Relaxed surfaces of LuYO3 (P63/mmc)

Miller indices refer to the conventional cell with roughly a = 3.7 Å, c = 12.8 Å. A slab's termination, or an adsorbate's site, needn't be the most stable one. Unless it was free, the lattice is the bulk crystal's, which may come from another functional.

A (10-10) slab (8 Lu, 24 O and 8 Y atoms), relaxed in r2SCAN:
40
Lattice="3.6477 0 0 0 12.6936 0 0 0 26.8829" pbc="T T F"
O 0.007 7.588 7.669
Lu 0.007 9.701 7.936
O 0.007 11.801 7.907
O 1.831 2.592 8.565
Y 1.831 6.759 8.768
Y 1.831 0.248 8.901
O 1.831 9.324 8.934
Lu 0.007 3.184 9.429
O 0.007 5.418 9.508
O 0.007 1.051 10.046
O 1.831 11.608 10.741
O 1.831 7.289 10.928
Lu 1.831 9.467 11.068
O 0.007 3.555 11.639
Y 0.007 6.046 11.876
Y 0.007 12.45 11.876
O 0.007 9.8 12.067
Lu 1.831 3.106 12.637
O 1.831 0.947 12.76
O 1.831 5.281 13.04
O 0.007 7.401 13.811
O 0.007 11.735 14.091
Lu 0.007 9.576 14.214
O 1.831 2.882 14.784
Y 1.831 0.232 14.975
Y 1.831 6.637 14.974
O 1.831 9.127 15.212
Lu 0.007 3.215 15.783
O 0.007 5.394 15.923
O 0.007 1.074 16.11
O 1.831 11.631 16.805
O 1.831 7.264 17.342
Lu 1.831 9.498 17.421
O 0.007 3.358 17.916
Y 0.007 12.434 17.95
Y 0.007 5.923 18.082
O 0.007 10.09 18.286
O 1.831 0.882 18.943
Lu 1.831 2.982 18.915
O 1.831 5.094 19.182

A (10-11) slab (16 Lu, 48 O and 16 Y atoms), relaxed in r2SCAN with the first 30 atoms held:
80
Lattice="7.2953 0 0 1.8238 13.0808 0 0 0 27.5619" pbc="T T F"
Lu 3.648 8.73 11.993
Lu 7.295 8.73 11.993
O 1.824 13.027 11.977
O 5.471 13.027 11.977
Y 1.824 5.396 12.248
Y 5.471 5.396 12.248
Lu 3.648 2.062 12.504
Lu 7.295 2.062 12.504
O 3.648 10.846 12.519
O 7.295 10.846 12.519
O 3.648 4.178 13.03
O 7.295 4.178 13.03
O 1.824 8.476 13.015
O 5.471 8.476 13.015
Y 1.824 11.555 13.781
Y 5.471 11.555 13.781
O 3.648 1.554 14.547
O 7.295 1.554 14.547
O 1.824 5.851 14.532
O 5.471 5.851 14.532
O 3.648 12.264 15.043
O 7.295 12.264 15.043
Lu 1.824 7.967 15.058
Lu 5.471 7.967 15.058
Y 3.648 4.633 15.314
Y 7.295 4.633 15.314
Lu 1.824 1.299 15.569
Lu 5.471 1.299 15.569
O 1.824 10.083 15.585
O 5.471 10.083 15.585
Y 7.304 0.516 8.106
O 7.313 2.748 8.271
O 5.374 7.349 8.43
O 1.915 7.364 8.358
O 3.652 3.714 8.593
Lu 1.827 9.372 8.898
Lu 5.431 9.381 8.964
O 5.536 0.796 9.125
O 1.79 11.535 9.055
O 1.749 0.762 9.192
Y 3.649 5.962 9.19
Lu 1.844 2.962 9.379
Lu 5.469 2.969 9.359
Y 7.297 6.424 9.37
O 5.56 11.348 9.646
O 7.312 8.93 9.864
O 1.646 5.041 9.989
O 5.659 5.029 10.002
O 3.59 9.345 9.972
Y 3.743 12.219 10.672
Y 7.23 12.382 10.723
O 3.649 6.613 11.38
O 5.462 2.421 11.48
O 1.834 2.494 11.508
O 7.296 6.655 11.562
O 5.47 3.374 16
O 3.638 7.535 16.054
O 7.305 7.609 16.082
O 1.822 3.417 16.182
Y 7.361 10.728 16.839
Y 3.552 10.891 16.89
O 1.882 0.685 17.589
O 3.826 4.989 17.573
O 7.108 5 17.559
O 5.455 1.099 17.698
O 1.736 11.762 17.916
Y 5.47 3.605 18.192
Lu 3.627 7.068 18.183
Lu 7.298 7.06 18.203
Y 1.822 4.067 18.372
O 7.231 9.234 18.437
O 3.722 9.268 18.37
O 5.505 11.575 18.507
Lu 7.336 0.648 18.598
Lu 3.644 0.657 18.663
O 1.82 6.315 18.969
O 7.393 2.68 19.132
O 3.556 2.665 19.204
O 5.454 7.281 19.291
Y 5.462 9.513 19.456

A (10-12) slab (8 Lu, 24 O and 8 Y atoms), relaxed in r2SCAN with the first 16 atoms held:
40
Lattice="3.6477 0 0 0 14.179 0 0 0 26.6121" pbc="T T F"
Lu 0 0.964 11.421
O 0 5.633 11.392
Y 1.824 4.274 11.892
Y 0 11.364 11.892
O 0 2.916 12.392
Lu 0 7.584 12.363
O 0 0.026 13.306
O 1.824 7.115 13.306
O 0 9.536 13.335
O 1.824 11.784 13.277
O 1.824 4.225 14.22
Lu 1.824 13.736 14.249
Y 0 2.867 14.72
Y 1.824 9.956 14.72
O 1.824 1.508 15.22
Lu 1.824 6.177 15.191
O 0 1.931 7.963
O 1.824 7.128 8.486
O 0 10.792 8.548
Lu 1.824 2.521 8.677
Y 0 6.058 9.241
Y 1.824 12.194 9.163
Lu 1.824 9.083 9.258
O 1.824 4.481 9.495
O 0 8.296 10.321
O 0 13.081 10.328
O 1.824 1.543 10.568
O 1.824 10.764 10.721
O 0 10.556 15.891
O 0 5.598 16.044
O 1.824 8.239 16.285
O 1.824 13.024 16.291
O 0 2.66 17.117
Y 1.824 1.083 17.371
Y 0 9.126 17.449
Lu 0 12.237 17.354
Lu 0 4.62 17.935
O 0 0.013 18.126
O 1.824 10.528 18.064
O 1.824 5.21 18.649

A (21-30) slab (18 Lu, 54 O and 18 Y atoms), relaxed in r2SCAN with the first 30 atoms held:
90
Lattice="9.6508 0 0 0 12.6936 0 0 0 25.6478" pbc="T T F"
O 0 7.34 11.232
Lu 0 9.52 11.232
O 0 11.7 11.232
Y 2.068 0 11.63
O 2.068 3.173 11.63
Y 2.068 6.347 11.63
O 2.068 9.52 11.63
O 4.136 0.993 12.028
Lu 4.136 3.173 12.028
O 4.136 5.354 12.028
O 6.204 7.34 12.426
Lu 6.204 9.52 12.426
O 6.204 11.7 12.426
Y 8.272 0 12.824
O 8.272 3.173 12.824
Y 8.272 6.347 12.824
O 8.272 9.52 12.824
O 0.689 0.993 13.222
Lu 0.689 3.173 13.222
O 0.689 5.354 13.222
O 2.757 7.34 13.62
Lu 2.757 9.52 13.62
O 2.757 11.7 13.62
Y 4.825 0 14.018
O 4.825 3.173 14.018
Y 4.825 6.347 14.018
O 4.825 9.52 14.018
O 6.893 0.993 14.416
Lu 6.893 3.173 14.416
O 6.893 5.354 14.416
O 0.755 7.352 7.723
Lu 0.86 9.52 7.65
O 0.755 11.689 7.723
O 2.666 3.173 8.05
O 2.828 9.52 8.073
Y 2.687 0.041 8.317
Y 2.687 6.305 8.317
Lu 4.664 3.173 8.375
O 4.651 1.015 8.467
O 4.651 5.331 8.467
Lu 6.946 9.52 8.84
O 7.007 7.404 8.935
O 7.007 11.636 8.935
O 8.892 3.173 9.174
O 9.038 9.52 9.207
Y 8.966 6.475 9.332
Y 8.966 12.566 9.332
Lu 1.27 3.173 9.577
O 1.355 0.972 9.699
O 1.355 5.375 9.699
Lu 3.485 9.52 10.025
O 3.426 7.336 10.058
O 3.426 11.704 10.058
O 5.458 3.173 10.346
Y 5.559 0.053 10.357
Y 5.559 6.294 10.357
O 5.575 9.52 10.389
Lu 7.575 3.173 10.74
O 7.595 0.98 10.832
O 7.595 5.367 10.832
O 8.949 7.327 14.816
O 8.949 11.714 14.816
Lu 8.969 9.52 14.907
O 1.318 3.173 15.259
Y 1.334 6.399 15.29
O 1.435 9.52 15.301
Y 1.334 12.641 15.29
O 3.468 0.989 15.59
Lu 3.408 3.173 15.623
O 3.468 5.358 15.59
O 5.539 7.319 15.949
O 5.539 11.721 15.949
Lu 5.623 9.52 16.071
Y 7.578 0.128 16.316
Y 7.578 6.219 16.316
O 7.506 3.173 16.441
O 7.653 9.52 16.474
O 9.537 1.058 16.713
O 9.537 5.289 16.713
Lu 9.599 3.173 16.808
O 2.243 7.362 17.18
O 2.243 11.678 17.18
Y 4.206 6.388 17.33
Lu 2.229 9.52 17.273
Y 4.206 12.652 17.33
O 4.065 3.173 17.575
O 4.227 9.52 17.597
O 6.139 1.005 17.925
O 6.139 5.342 17.925
Lu 6.033 3.173 17.998
